Relaxed point defects in Sc6N5 (C2/m)

Each is one defect in a periodic cell, named by the atoms that it adds and removes. Nearby atoms may have rearranged, and its site needn't be the most stable one. Unless it was free, the lattice is the bulk crystal's, which may come from another functional.

One interstitial B atom (BN30Sc36), relaxed in r2SCAN with the lattice free:
67
Lattice="0 9.5968 0 -8.3246 -4.7984 -0.0022 -0.9511 4.7984 10.4419" pbc="T T T"
N -2.778 -1.598 0.002
N -5.542 -0.001 -0.001
N -2.778 1.596 0.002
Sc -7.316 -0.001 1.249
Sc -1.762 -0.001 1.243
Sc -7.426 -3.16 1.317
Sc -4.673 -1.677 1.291
Sc -4.673 1.676 1.291
Sc -1.897 3.128 1.294
Sc -7.426 3.158 1.317
Sc -4.59 4.797 1.281
Sc -1.897 6.467 1.294
N -6.479 -1.552 2.612
N -6.479 1.551 2.612
N -0.972 1.629 2.611
N -3.661 3.168 2.614
B -6.479 4.797 2.612
N -3.661 6.427 2.614
N -0.972 7.966 2.611
Sc -8.284 -1.677 3.933
Sc -8.284 1.676 3.933
Sc -2.736 1.669 3.931
Sc -5.531 3.158 3.906
Sc -8.368 4.797 3.942
Sc -5.531 6.437 3.906
Sc -2.736 7.926 3.931
Sc -5.642 -0.001 3.975
Sc -2.871 4.797 3.982
N -7.416 -0.001 5.224
N -1.855 3.201 5.223
N -1.855 6.394 5.223
N -1.874 9.596 5.247
N -4.63 1.583 5.255
N -7.43 3.17 5.272
N -4.594 4.797 5.279
N -7.43 6.425 5.272
N -4.63 8.012 5.255
Sc -6.527 1.674 6.5
Sc -3.762 3.121 6.504
Sc -6.398 4.797 6.462
Sc -0.852 4.797 6.465
Sc -3.762 6.474 6.504
Sc -6.527 7.921 6.5
Sc -0.978 7.931 6.498
Sc -3.629 9.596 6.459
Sc -0.978 11.261 6.498
N -8.343 1.594 7.837
N -5.566 3.202 7.828
N -5.566 6.393 7.828
N -8.343 8.001 7.837
N -2.792 7.987 7.834
N -2.792 11.204 7.834
Sc -7.382 3.122 9.165
Sc -4.732 4.797 9.202
Sc -7.382 6.473 9.165
Sc -1.822 6.474 9.164
Sc -4.606 7.931 9.169
Sc -7.511 9.596 9.203
Sc -1.955 9.596 9.208
Sc -4.606 11.261 9.169
Sc -1.822 12.718 9.164
N -6.478 1.627 10.393
N -0.99 4.797 10.388
N -6.478 7.968 10.393
N -0.954 8.012 10.412
N -3.71 9.596 10.42
N -0.954 11.179 10.412
